Relaxed point defects in Ba7SrTi8O24 (I4mm)

Each is one defect in a periodic cell, named by the atoms that it adds and removes. Nearby atoms may have rearranged, and its site needn't be the most stable one. Unless it was free, the lattice is the bulk crystal's, which may come from another functional.

Mn in place of one Ti atom (Ba14MnO48Sr2Ti15, charge +3, atomic moments summing to 1.9 μB), loosely relaxed in r2SCAN:
80
Lattice="3.9639 -3.9639 8.1763 -3.9639 3.9639 8.1763 -7.9278 -7.9278 0" pbc="T T T"
Ti -5.931 -5.938 2.145
Ti -1.992 -1.996 2.094
O -5.907 -5.906 3.945
O -2.016 -2.015 3.936
Ba -7.924 -7.924 4.027
Sr -3.965 -3.967 4.053
O -5.924 -7.94 5.979
O -7.939 -5.927 5.976
O -3.949 -5.932 5.955
O -5.93 -3.95 5.959
O -2.007 -3.963 5.97
O -3.961 -2.008 5.969
O 0.014 -1.988 5.988
O -1.988 0.011 5.99
Ti -5.931 -5.938 6.12
Ti -1.988 -5.83 6.102
Ti -5.834 -1.993 6.104
Ti -1.98 -1.975 6.13
Ti 1.916 -1.992 6.112
Ti -1.987 1.918 6.112
O -5.915 -9.919 7.947
O -1.98 -5.969 7.939
O -9.92 -5.913 7.947
O -5.968 -1.979 7.941
O -1.983 -1.981 7.948
O -5.939 -5.94 7.969
Ba -7.919 -7.922 8.104
Ba -3.969 -7.92 8.092
Ba -7.917 -3.969 8.094
Ba -3.966 -3.967 8.123
Ba 0.012 -3.972 8.125
Ba -3.974 0.011 8.125
O -3.951 -9.905 10.114
O -5.96 -7.942 10.072
O -1.961 -7.939 10.105
O -7.942 -5.958 10.067
O -3.95 -5.954 10.094
O -0.004 -5.97 10.114
O -1.976 -3.97 10.105
O 1.978 -3.964 10.125
O -9.906 -3.949 10.118
O -5.954 -3.95 10.098
O -7.94 -1.96 10.102
O -3.973 -1.976 10.102
O 0.005 -1.97 10.086
O -5.972 -0.002 10.12
O -1.97 0.007 10.09
O -3.967 1.979 10.12
Ti -5.959 -5.965 10.223
Ti -5.956 -9.878 10.254
Ti -9.872 -5.963 10.255
Ti -1.982 -5.967 10.257
Ti -5.961 -1.986 10.256
Ti -1.964 -1.971 10.251
O -5.997 -5.998 12.017
O -5.983 -9.842 12.101
O -9.843 -5.982 12.101
O -1.97 -5.98 12.105
O -5.981 -1.97 12.105
O -1.948 -1.947 12.073
Ba -3.989 -7.905 12.228
Ba -7.904 -3.992 12.229
Ba -3.983 -3.986 12.23
Ba -0.004 -3.951 12.192
Ba -3.95 -0.005 12.19
Sr -7.911 -7.915 12.292
O -1.984 -3.976 14.147
O -3.977 -1.985 14.143
O 0.012 -1.94 14.128
O -1.94 0.012 14.131
O -5.977 -7.777 14.176
O -7.768 -5.984 14.17
O -4.157 -5.967 14.19
O -5.963 -4.168 14.193
Ti -1.969 -1.973 14.291
Mn -5.962 -5.966 14.456
O -5.962 -5.966 16.139
O -1.983 -1.981 16.14
Ba -3.955 -3.957 16.26
Ba -0.016 -0.014 16.286

Mn in place of one Ti atom (Ba14MnO48Sr2Ti15, charge +1, atomic moments summing to 2 μB), loosely relaxed in r2SCAN:
80
Lattice="3.9639 -3.9639 8.1763 -3.9639 3.9639 8.1763 -7.9278 -7.9278 0" pbc="T T T"
Ti -5.928 -5.933 2.122
Ti -1.989 -2.001 2.079
O -5.906 -5.907 3.933
O -2.018 -2.024 3.929
Ba -0.015 0.007 4.022
Sr -3.94 -3.977 4.064
O -5.918 -7.943 5.982
O -7.93 -5.952 5.988
O -3.968 -5.917 5.971
O -5.951 -3.954 5.967
O -2.007 -3.978 5.975
O -3.976 -2.022 5.972
O 0.031 -2 5.993
O -1.989 -0.037 5.995
Ti -9.915 -5.89 6.14
Ti -5.93 -5.936 6.129
Ti -1.984 -5.909 6.139
Ti -5.851 -1.995 6.091
Ti -1.985 -1.961 6.13
Ti 1.921 -1.99 6.097
O -5.907 -9.915 7.941
O -5.977 -1.984 7.937
O -5.942 -5.941 7.978
O -1.982 -5.944 7.988
O -1.983 -1.987 7.967
O -1.989 1.985 7.988
Ba -7.933 -7.913 8.117
Ba -3.954 -7.936 8.11
Ba -7.935 -3.95 8.115
Ba -3.951 -3.97 8.135
Ba -0.005 -3.974 8.136
Ba -3.961 0.017 8.134
O -3.952 -9.901 10.105
O -5.966 -7.93 10.091
O -1.964 -7.933 10.107
O -7.937 -5.956 10.089
O -3.963 -5.956 10.106
O -0.004 -5.966 10.11
O -9.909 -3.952 10.119
O -5.953 -3.958 10.104
O -1.979 -3.964 10.122
O 1.977 -3.961 10.115
O -7.944 -1.964 10.087
O -3.975 -1.977 10.098
O 0.004 -1.967 10.081
O -5.97 -0.001 10.104
O -1.968 0.003 10.106
O -3.968 1.982 10.119
Ti -5.955 -9.893 10.248
Ti -9.878 -5.962 10.248
Ti -5.953 -5.962 10.24
Ti -1.967 -5.967 10.249
Ti -5.96 -1.974 10.245
Ti -1.962 -1.974 10.246
O -5.982 -9.859 12.091
O -9.859 -5.977 12.108
O -5.987 -5.99 12.073
O -1.96 -5.983 12.11
O -5.988 -1.959 12.089
O -1.945 -1.946 12.083
Ba -3.979 -7.917 12.208
Ba -7.906 -3.977 12.212
Ba -3.978 -3.969 12.211
Ba 0.012 -3.95 12.19
Ba -3.968 -0.011 12.188
Sr -7.914 -7.922 12.262
O -7.762 -5.989 14.1
O -4.15 -5.959 14.123
O -0.002 -1.975 14.144
O -1.924 0.01 14.134
O -5.976 -7.926 14.187
O -5.962 -4.016 14.209
O -1.993 -3.985 14.152
O -3.964 -1.975 14.159
Mn -5.961 -5.931 14.33
Ti -1.963 -1.973 14.299
O -5.958 -5.95 16.069
O -1.981 -1.978 16.149
Ba -7.924 -7.919 16.302
Ba -3.968 -3.97 16.275

Mn in place of one Ti atom (Ba14MnO48Sr2Ti15, charge -1, atomic moments summing to 3.9 μB), loosely relaxed in r2SCAN:
80
Lattice="3.9639 -3.9639 8.1763 -3.9639 3.9639 8.1763 -7.9278 -7.9278 0" pbc="T T T"
Ti -1.992 -2.001 2.038
Ti -5.926 -5.934 2.075
O -5.906 -5.905 3.906
O -2.02 -2.019 3.88
Ba 0.001 -0.006 4.034
Sr -3.952 -3.954 4.114
O -5.944 -7.916 5.997
O -7.915 -5.955 5.995
O -3.978 -5.898 5.977
O -5.912 -3.975 5.98
O -2.009 -3.943 5.964
O -3.95 -2.009 5.966
O -0.012 -1.99 5.984
O -1.99 -0.023 5.984
Ti -5.912 -9.921 6.128
Ti -1.993 -5.951 6.136
Ti -9.914 -5.924 6.131
Ti -5.957 -1.999 6.132
Ti -1.989 -1.993 6.135
Ti -5.935 -5.941 6.158
O -5.943 -5.943 8.012
O -1.994 -5.923 8.008
O -5.93 -1.992 8.002
O -1.987 -1.986 8.005
O 1.977 -1.978 7.999
O -1.977 1.969 8.004
Ba -3.936 -7.958 8.099
Ba -7.922 -7.931 8.111
Ba -3.969 -3.965 8.13
Ba 0.005 -3.961 8.107
Ba -7.955 -3.936 8.101
Ba -3.967 -0.001 8.108
O -3.96 -9.904 10.103
O -5.963 -7.919 10.125
O -1.971 -7.932 10.088
O -7.92 -5.96 10.118
O -3.976 -5.955 10.131
O -0.003 -5.962 10.075
O -9.905 -3.958 10.108
O -5.956 -3.972 10.137
O -1.981 -3.964 10.12
O 1.98 -3.963 10.096
O -7.936 -1.97 10.083
O -3.967 -1.977 10.116
O -0.001 -1.967 10.098
O -5.965 0.001 10.075
O -1.966 0 10.104
O -3.964 1.979 10.094
Ti -1.954 -5.965 10.232
Ti -5.959 -1.959 10.231
Ti -1.962 -1.972 10.242
Ti 1.972 -1.981 10.23
Ti -1.969 1.961 10.232
Ti -5.956 -5.963 10.264
O -1.926 -5.996 12.077
O 1.955 -1.978 12.072
O -5.998 -1.916 12.072
O -1.945 -1.943 12.089
O -1.968 1.955 12.077
Ba -3.963 -7.934 12.216
O -5.983 -5.982 12.158
Ba -7.929 -3.961 12.217
Ba -3.962 -3.961 12.221
Ba 0.001 -3.971 12.208
Ba -3.967 0.003 12.208
Sr 0.005 -0.007 12.287
O -5.982 -8.031 14.119
O -8.002 -5.98 14.125
O -3.878 -5.954 14.146
O -5.954 -3.852 14.143
O -0.01 -1.979 14.147
O -1.965 -0.006 14.149
Mn -5.953 -5.957 14.223
O -1.967 -3.958 14.167
O -3.957 -1.955 14.166
Ti -1.97 -1.977 14.307
O -5.949 -5.949 16.078
O -1.978 -1.977 16.16
Ba -7.897 -7.899 16.27
Ba -3.993 -3.995 16.253

Mn in place of one Ti atom (Ba14MnO48Sr2Ti15, atomic moments summing to 2.9 μB), loosely relaxed in r2SCAN:
80
Lattice="3.9639 -3.9639 8.1763 -3.9639 3.9639 8.1763 -7.9278 -7.9278 0" pbc="T T T"
Ti -5.905 -5.906 2.086
Ti -1.947 -1.948 2.062
O -5.911 -5.907 3.927
O -2.022 -2.021 3.907
Ba -7.913 -7.909 4.033
Sr -3.94 -3.943 4.093
O -5.945 -7.929 5.996
O -7.94 -5.939 5.991
O -3.982 -5.921 5.977
O -5.929 -3.972 5.982
O -2.017 -3.967 5.971
O -3.975 -2.012 5.966
O -0.01 -1.991 5.985
O -1.997 0 5.992
Ti -5.913 -9.909 6.125
Ti -9.898 -5.921 6.125
Ti -5.916 -5.926 6.137
Ti -1.968 -5.928 6.124
Ti -5.917 -1.981 6.124
Ti -1.974 -1.983 6.126
O -5.944 -9.909 7.984
O -5.953 -5.949 8.019
O -1.991 -5.944 7.984
O -5.948 -1.988 7.983
O -1.989 -1.985 7.978
O -1.986 1.988 7.984
Ba -7.92 -7.921 8.104
Ba -3.964 -7.914 8.123
Ba -7.91 -3.963 8.125
Ba -3.968 -3.967 8.139
Ba 0.006 -3.959 8.12
Ba -3.962 0.001 8.12
O -3.994 -9.92 10.11
O -1.991 -7.951 10.097
O -5.99 -7.924 10.104
O -7.925 -5.987 10.099
O -4.044 -5.968 10.108
O -0.039 -5.987 10.099
O -9.921 -3.993 10.114
O -5.969 -4.037 10.112
O -1.994 -3.993 10.111
O 1.961 -3.998 10.117
O -7.953 -1.991 10.094
O -3.992 -1.995 10.107
O -0.017 -1.983 10.089
O -5.986 -0.038 10.106
O -1.98 -0.018 10.093
O -3.995 1.958 10.111
Ti -5.935 -9.831 10.241
Ti -9.833 -5.935 10.243
Mn -5.932 -5.931 10.196
Ti -1.923 -5.936 10.24
Ti -5.934 -1.927 10.24
Ti -1.94 -1.941 10.245
O -6.002 -5.998 12.021
O -1.952 -5.987 12.09
O -1.954 -1.952 12.085
O -5.993 -1.949 12.09
O 1.939 -1.942 12.088
O -1.947 1.944 12.088
Sr -7.885 -7.884 12.246
Ba -3.979 -7.892 12.188
Ba -7.894 -3.978 12.188
Ba -3.987 -3.985 12.181
Ba 0.006 -3.953 12.203
Ba -3.954 0.002 12.203
O -5.984 -7.924 14.147
O -7.931 -5.979 14.14
O -3.98 -5.957 14.166
O -5.964 -3.97 14.171
O -1.98 -3.969 14.166
O -3.982 -1.976 14.163
O -0.012 -1.959 14.151
O -1.968 -0.002 14.156
Ti -5.935 -5.941 14.324
Ti -1.953 -1.965 14.295
O -5.953 -5.951 16.159
O -1.983 -1.98 16.156
Ba -7.922 -7.918 16.3
Ba -3.953 -3.957 16.28

Mn in place of one Ti atom (Ba14MnO48Sr2Ti15, charge +2, atomic moments summing to 1.1 μB), loosely relaxed in r2SCAN:
80
Lattice="3.9639 -3.9639 8.1763 -3.9639 3.9639 8.1763 -7.9278 -7.9278 0" pbc="T T T"
Ti -5.912 -5.89 2.066
Ti -1.97 -1.934 2.073
O -5.916 -5.902 3.905
O -2.012 -2.024 3.901
Ba -7.916 -7.908 4.021
Sr -3.945 -3.952 4.081
O -5.94 -7.941 5.975
O -7.949 -5.933 5.974
O -3.968 -5.922 5.967
O -5.928 -3.962 5.96
O -2.015 -3.973 5.982
O -3.979 -2.019 5.957
O -0.004 -2.001 5.976
O -1.999 -0.009 5.993
Ti -5.919 -9.896 6.128
Ti -9.891 -5.919 6.129
Ti -5.921 -5.919 6.117
Ti -1.98 -5.923 6.14
Ti -5.924 -1.984 6.127
Ti -1.971 -1.976 6.136
O -5.956 -5.938 7.941
O -5.939 -9.907 7.97
O -9.899 -5.942 7.991
O -1.998 -5.95 8.001
O -5.949 -1.999 7.975
O -1.989 -1.992 7.973
Ba -7.908 -7.916 8.121
Ba -3.989 -7.905 8.144
Ba -7.902 -3.969 8.146
Ba 0.006 -3.949 8.124
Ba -3.954 -0.008 8.12
Ba -3.98 -3.971 8.158
O -3.984 -9.922 10.117
O -2.001 -7.933 10.086
O -7.786 -5.986 10.074
O -4.19 -5.989 10.077
O -0.01 -5.99 10.106
O -9.884 -4.007 10.107
O -2.014 -4.018 10.097
O 1.974 -4.017 10.118
O -7.938 -1.975 10.098
O -3.991 -1.993 10.106
O -0.017 -2.016 10.089
O -5.967 -0.024 10.104
O -1.949 -0.02 10.084
O -3.936 1.953 10.116
O -5.999 -7.945 10.161
Ti -1.867 -5.933 10.215
O -5.973 -4.069 10.174
Ti -1.94 -1.935 10.239
Ti -2.018 1.998 10.214
Ti -5.944 -9.821 10.263
Mn -5.977 -5.896 10.3
Ti -5.936 -1.89 10.257
O -6.004 -5.969 12.033
O -9.831 -5.997 12.05
O -1.985 -5.981 12.053
O -1.954 -1.953 12.08
O 1.941 -1.961 12.105
O -5.981 -1.942 12.097
Sr -7.923 -7.914 12.216
Ba -3.97 -7.9 12.181
Ba -3.961 -3.955 12.171
Ba -7.923 -3.95 12.178
Ba -0.003 -3.946 12.195
Ba -3.949 0 12.199
O -5.986 -7.923 14.149
O -7.924 -5.98 14.136
O -3.991 -5.955 14.157
O -5.964 -3.977 14.174
O -1.982 -3.976 14.168
O -3.979 -1.983 14.173
O -0.012 -1.961 14.157
O -1.961 -0.008 14.155
Ti -1.951 -1.96 14.311
Ti -5.944 -5.935 14.361
O -5.955 -5.948 16.175
O -1.976 -1.985 16.164
Ba -7.925 -7.915 16.314
Ba -3.951 -3.965 16.286

Mn in place of one Ti atom (Ba14MnO48Sr2Ti15, charge -3), loosely relaxed in r2SCAN:
80
Lattice="3.9639 -3.9639 8.1763 -3.9639 3.9639 8.1763 -7.9278 -7.9278 0" pbc="T T T"
Ti -5.935 -5.943 1.921
Ti -1.995 -2.002 2.053
O -2.022 -2.022 3.905
Ba -7.919 -7.922 4.031
O -5.908 -5.91 3.981
Sr -3.978 -3.989 4.094
O -5.935 -7.938 6.001
O -7.936 -5.942 5.998
O -3.954 -5.914 5.992
O -5.914 -3.957 5.994
O -2.011 -3.95 5.986
O -3.951 -2.012 5.993
O -0.021 -1.996 6.003
O -1.993 -0.025 6
Ti -5.874 -9.917 6.097
Ti -1.994 -5.997 6.108
Ti -9.913 -5.876 6.104
Ti -5.936 -5.942 6.054
Ti -5.993 -1.999 6.104
Ti -1.992 -1.996 6.136
O -5.944 -5.943 7.975
O -1.981 -5.942 8.035
O -5.941 -1.984 8.039
O -1.987 -1.987 8.031
O 1.981 -1.993 8.034
O -1.989 1.974 8.034
Ba -3.945 -7.95 8.084
Ba -7.922 -7.927 8.076
Ba -3.963 -3.972 8.12
Ba -0.012 -3.961 8.097
Ba -7.954 -3.95 8.083
Ba -3.957 -0.009 8.097
O -9.907 -1.981 8.174
O -3.982 -9.902 10.145
O -5.968 -7.935 10.112
O -1.96 -7.91 10.14
O -7.933 -5.969 10.113
O -3.959 -5.957 10.127
O 0.003 -5.959 10.097
O -9.899 -3.984 10.148
O -5.956 -3.96 10.126
O -1.972 -3.958 10.13
O 1.97 -3.97 10.114
O -7.911 -1.961 10.139
O -3.959 -1.972 10.126
O -0.006 -1.968 10.109
O -5.96 0.006 10.096
O -1.967 -0.005 10.113
O -3.97 1.969 10.117
Ti -5.955 -9.897 10.21
Ti -9.892 -5.961 10.211
Ti -5.961 -5.966 10.244
Ti -1.972 -5.969 10.216
Ti -5.961 -1.98 10.213
Ti -1.971 -1.978 10.238
O -5.985 -5.986 12.107
O -1.943 -5.972 12.107
O 1.933 -1.951 12.102
O -5.971 -1.943 12.104
O -1.946 -1.946 12.101
O -1.946 1.93 12.104
Ba -3.965 -7.933 12.215
Ba -7.926 -3.964 12.215
Ba -3.979 -3.98 12.225
Ba 0.004 -3.972 12.226
Ba -3.971 -0.002 12.226
Sr -7.902 -7.912 12.289
O -5.974 -7.965 14.186
O -7.96 -5.978 14.191
Mn -5.955 -5.958 14.179
O -3.921 -5.956 14.201
O -1.972 -3.952 14.179
O -5.953 -3.921 14.196
O -3.95 -1.973 14.177
O -0.012 -1.958 14.16
O -1.953 -0.015 14.164
Ti -1.973 -1.978 14.303
O -1.976 -1.975 16.175
Ba -7.889 -7.902 16.287
Ba -3.993 -3.995 16.252

Mn in place of one Ti atom (Ba14MnO48Sr2Ti15, charge -2, atomic moments summing to 4.8 μB), loosely relaxed in r2SCAN:
80
Lattice="3.9639 -3.9639 8.1763 -3.9639 3.9639 8.1763 -7.9278 -7.9278 0" pbc="T T T"
O -5.944 -5.945 0.067
Ti -5.928 -5.939 1.984
Ti -1.993 -2 2.044
O -2.019 -2.018 3.885
Ba -7.923 -7.922 4.027
O -5.912 -5.912 3.965
Sr -3.974 -3.98 4.088
O -5.953 -7.928 5.996
O -7.932 -5.952 5.993
O -3.965 -5.902 5.975
O -5.902 -3.962 5.978
O -2.008 -3.942 5.955
O -3.941 -2.005 5.956
O -0.025 -1.992 5.974
O -1.995 -0.022 5.974
Ti -5.917 -9.925 6.124
Ti -9.912 -5.922 6.126
Ti -5.928 -5.94 6.07
Ti -1.983 -5.949 6.131
Ti -5.945 -1.995 6.128
Ti -1.99 -1.994 6.122
O -5.942 -5.94 7.961
O -1.981 -5.922 8.01
O -5.922 -1.98 8.008
O -1.987 -1.986 7.996
O 1.965 -1.992 8.002
O -1.995 1.967 8.003
Ba -3.946 -7.947 8.096
Ba -7.942 -3.951 8.097
Ba -3.961 -3.963 8.111
Ba -0.004 -3.96 8.11
Ba -3.958 -0.008 8.11
Ba -0.001 -0.002 8.091
O -3.989 -9.904 10.147
O -5.963 -7.937 10.059
O -1.96 -7.907 10.148
O -7.939 -5.961 10.056
O 0.002 -5.956 10.078
O -3.955 -5.95 10.087
O -5.948 -3.953 10.091
O -1.979 -3.955 10.121
O 1.975 -3.965 10.099
O -7.908 -1.961 10.145
O -3.957 -1.977 10.115
O -0.01 -1.968 10.095
O -5.959 0.004 10.083
O -1.969 -0.007 10.1
O -3.967 1.976 10.095
Ti -5.956 -9.897 10.227
Ti -9.889 -5.964 10.227
Ti -5.96 -5.968 10.189
Ti -1.965 -5.966 10.232
O -9.906 -3.986 10.152
Ti -5.957 -1.972 10.233
Ti -1.964 -1.972 10.242
O -5.996 -5.995 11.994
O -1.932 -5.964 12.084
O 1.925 -1.956 12.076
O -5.964 -1.931 12.082
O -1.947 -1.945 12.094
O -1.958 1.928 12.078
Ba -3.972 -7.924 12.209
Ba -7.918 -3.975 12.21
Ba -3.979 -3.981 12.225
Ba 0.006 -3.968 12.207
Ba -3.967 0.001 12.207
Sr -7.906 -7.914 12.301
O -5.987 -8.036 14.139
O -8.036 -5.983 14.139
O -3.841 -5.949 14.165
O -1.959 -3.948 14.175
O -5.952 -3.844 14.164
O -3.954 -1.958 14.171
O -0.02 -1.976 14.152
O -1.98 -0.015 14.157
Mn -5.945 -5.951 14.275
Ti -1.968 -1.978 14.306
O -1.977 -1.977 16.169
Ba -7.905 -7.907 16.284
Ba -3.98 -3.983 16.272

One interstitial H atom (Ba14HO48Sr2Ti16, charge +1), loosely relaxed in r2SCAN:
81
Lattice="3.9639 -3.9639 8.1763 -3.9639 3.9639 8.1763 -7.9278 -7.9278 0" pbc="T T T"
Ba -0.022 0.01 0.064
Ti -5.932 -5.922 2.077
Ti -2.007 -2.008 2.093
O -5.917 -5.906 3.918
O -2.021 -2.019 3.93
Ba -7.896 -7.947 4.021
Sr -3.971 -3.964 4.086
O -5.935 -7.942 5.991
O -7.975 -5.948 5.993
O -3.99 -5.915 5.977
O -5.953 -3.966 5.982
O -2.032 -3.967 5.981
O -3.992 -2.022 5.979
O -0.045 -1.994 5.993
O -2.02 -0.018 6.002
Ti -5.866 -9.933 6.119
Ti -5.878 -5.926 6.127
Ti -1.938 -5.899 6.142
Ti -5.884 -1.982 6.131
Ti -1.937 -2.04 6.14
Ti -1.917 1.835 6.139
O -5.927 -9.922 7.971
O -5.946 -5.94 7.979
O -1.988 -5.935 7.988
O -5.952 -1.979 7.981
O -1.986 -1.998 7.991
O -1.988 1.967 7.988
Ba -7.884 -7.95 8.121
Ba -3.974 -7.914 8.148
Ba -7.92 -3.96 8.127
Ba -3.972 -3.965 8.147
Ba 0.031 -3.968 8.14
Ba -3.972 -0.01 8.141
O -3.96 -9.891 10.126
O -5.965 -7.924 10.127
O -1.959 -7.917 10.112
O -7.922 -5.963 10.097
O 0.007 -5.954 10.108
O -3.959 -5.948 10.118
O -9.9 -3.959 10.109
O -5.954 -3.953 10.118
O -1.971 -3.957 10.117
O 1.982 -3.96 10.133
O -7.927 -1.959 10.103
O -3.96 -1.972 10.111
O 0.012 -1.961 10.106
O -5.961 0.007 10.11
O -1.952 0.001 10.094
O -3.959 1.972 10.116
Ti -1.989 -1.993 10.229
Ti -1.981 1.973 10.22
Ti -1.975 -5.966 10.257
Ti -5.959 -5.948 10.259
Ti -5.972 -1.975 10.258
Ti 1.973 -1.977 10.275
Sr -0.086 0.01 12.013
O -5.98 -5.956 12.096
O -1.957 -5.974 12.098
O 1.954 -1.963 12.111
O -5.987 -1.945 12.097
O -1.948 -1.942 12.079
O -1.947 1.941 12.076
Ba -3.965 -7.925 12.205
Ba -7.943 -3.962 12.194
Ba -0.007 -3.964 12.201
Ba -3.945 -3.949 12.205
Ba -3.954 -0.004 12.195
H -6.951 -8.076 14.122
O -6 -7.93 14.148
O -7.926 -6.037 14.14
O 0.008 -1.857 14.139
O -4.02 -5.961 14.171
O -5.988 -3.951 14.177
O -1.967 -3.951 14.168
O -4.006 -1.977 14.169
O -1.999 -0.001 14.152
Ti -5.909 -5.812 14.322
Ti -1.91 -1.943 14.298
O -1.963 -1.967 16.149
O -5.959 -5.924 16.167
Ba -3.93 -3.941 16.299

One interstitial H atom (Ba14HO48Sr2Ti16, charge -1), loosely relaxed in r2SCAN:
81
Lattice="3.9639 -3.9639 8.1763 -3.9639 3.9639 8.1763 -7.9278 -7.9278 0" pbc="T T T"
Ti -1.997 -2.002 2.046
Ti -5.864 -5.866 2.051
H -4.726 -4.726 2.37
O -5.932 -5.933 3.91
O -2.028 -2.027 3.901
Ba -7.914 -7.914 3.976
Sr -3.896 -3.899 4.206
O -5.959 -7.964 5.958
O -7.961 -5.963 5.954
O -3.988 -5.938 5.951
O -5.935 -3.991 5.954
O -2.015 -3.986 5.955
O -3.983 -2.019 5.95
O -0.026 -2.009 5.959
O -2.005 -0.03 5.963
Ti -5.9 -9.889 6.096
Ti -9.891 -5.898 6.096
Ti -5.906 -5.904 6.084
Ti -1.947 -5.898 6.1
Ti -5.9 -1.945 6.1
Ti -1.937 -1.935 6.106
O -5.951 -5.952 7.948
O -1.994 -5.913 7.948
O -5.914 -1.993 7.948
O -1.978 -1.977 7.954
O 1.974 -1.993 7.955
O -1.994 1.974 7.955
Ba -7.916 -7.917 8.1
Ba -4.004 -7.915 8.065
Ba -7.913 -4.004 8.064
Ba -3.951 -3.95 8.117
Ba 0.011 -3.955 8.115
Ba -3.956 0.009 8.116
O -2.275 -7.782 9.953
O -7.782 -2.276 9.95
O -4.01 -9.904 10.101
O -5.969 -7.938 10.087
O -7.94 -5.968 10.082
O -0.031 -5.998 10.078
O -4.016 -5.886 10.095
O -9.905 -4.01 10.106
O -5.885 -4.015 10.101
O 1.948 -3.993 10.1
O -1.971 -3.929 10.085
O -3.932 -1.969 10.081
O -0.001 -1.961 10.075
O -6.002 -0.028 10.083
O -1.963 0.003 10.078
O -3.999 1.949 10.095
Ti -5.933 -9.873 10.226
Ti -1.994 -5.971 10.205
Ti -9.866 -5.936 10.227
Ti -5.924 -5.929 10.23
Ti -5.97 -1.998 10.206
Ti -1.968 -1.971 10.227
O -5.993 -5.994 12.089
O -1.97 -5.985 12.077
O -5.986 -1.968 12.077
O 1.929 -1.952 12.086
O -1.947 -1.946 12.091
O -1.952 1.93 12.087
Sr -7.915 -7.918 12.214
Ba -3.965 -7.925 12.176
Ba -7.921 -3.967 12.178
Ba -3.954 -3.954 12.177
Ba -0.005 -3.96 12.165
Ba -3.959 -0.007 12.164
O -5.996 -7.953 14.144
O -7.95 -6.002 14.139
O -3.99 -1.998 14.149
O -0.025 -1.981 14.139
O -1.978 -0.029 14.143
O -3.995 -5.973 14.153
O -5.97 -3.998 14.158
O -1.993 -3.993 14.152
Ti -5.916 -5.914 14.291
Ti -1.933 -1.932 14.28
O -1.986 -1.986 16.14
O -5.935 -5.935 16.16
Ba -7.909 -7.909 16.326
Ba -3.957 -3.958 16.279

One interstitial Na atom (Ba14NaO48Sr2Ti16, charge +1), loosely relaxed in r2SCAN:
81
Lattice="3.9639 -3.9639 8.1763 -3.9639 3.9639 8.1763 -7.9278 -7.9278 0" pbc="T T T"
Ti -5.995 -6.005 2.037
Ti -1.998 -2.017 2.051
Na -3.979 -3.984 2.359
O -5.857 -5.855 3.879
O -2.112 -5.843 3.895
O -5.855 -2.1 3.897
O -2.059 -2.058 3.896
Ba -0.022 -0.024 4.032
Sr -3.973 -3.97 4.716
O -5.958 -7.917 5.998
O -7.925 -5.951 5.995
O -0.006 -1.979 5.999
O -1.983 0.001 6.003
O -3.978 -5.942 6.064
O -5.947 -3.966 6.066
O -1.988 -3.941 6.059
O -3.947 -1.982 6.055
Ti 1.959 -2.035 6.126
Ti -2.02 1.946 6.126
Ti -6 -6.012 6.194
Ti -1.994 -5.994 6.156
Ti -5.987 -2.004 6.159
Ti -1.978 -1.988 6.196
O -5.978 -5.972 8.037
O -1.984 -5.951 7.994
O -5.954 -1.979 7.996
O -1.972 -1.968 8.037
O 1.974 -1.996 7.974
O -1.996 1.975 7.973
Ba -3.986 -7.962 8.118
Ba -7.961 -3.987 8.12
Ba -0.008 -3.98 8.124
Ba -3.979 -0.007 8.125
Ba -0.018 -0.025 8.147
Ba -3.978 -3.981 8.198
O -2.033 -7.913 9.992
O 0.018 -5.901 10.011
O -7.921 -2.031 9.981
O -5.904 0.037 10.009
O -3.955 -9.914 10.112
O -5.961 -7.919 10.126
O -7.929 -5.953 10.121
O -3.955 -5.934 10.126
O -9.921 -3.951 10.117
O -5.94 -3.94 10.132
O -1.986 -3.948 10.128
O 1.99 -3.942 10.11
O -3.956 -1.979 10.125
O 0.011 -1.954 10.125
O -1.962 0.016 10.127
O -3.954 1.999 10.109
Ti -2.022 -5.992 10.217
Ti -5.985 -2.038 10.216
Ti -6.01 -6.028 10.262
Ti -1.997 -2.008 10.253
Ti 1.932 -2.026 10.263
Ti -2.008 1.922 10.265
O -5.99 -5.986 12.108
O 1.949 -1.969 12.102
O -1.953 -1.949 12.099
O -1.974 1.952 12.103
Ba -3.956 -7.957 12.198
Ba -7.956 -3.959 12.2
Ba -3.984 -3.989 12.188
Ba -0.016 -4.018 12.198
Ba -4.015 -0.02 12.198
Sr -0.032 -0.041 12.24
O -5.976 -7.933 14.132
O -7.938 -5.972 14.128
O -3.946 -5.953 14.148
O -1.984 -3.968 14.149
O -5.959 -3.94 14.149
O -3.98 -1.979 14.145
O 0 -1.955 14.125
O -1.964 0.008 14.131
Ti -6.023 -6.031 14.268
Ti -1.969 -1.985 14.269
O -5.975 -5.971 16.117
Ba -3.986 -3.986 16.065
O -1.979 -1.971 16.11
Ba -0.018 -0.024 16.296
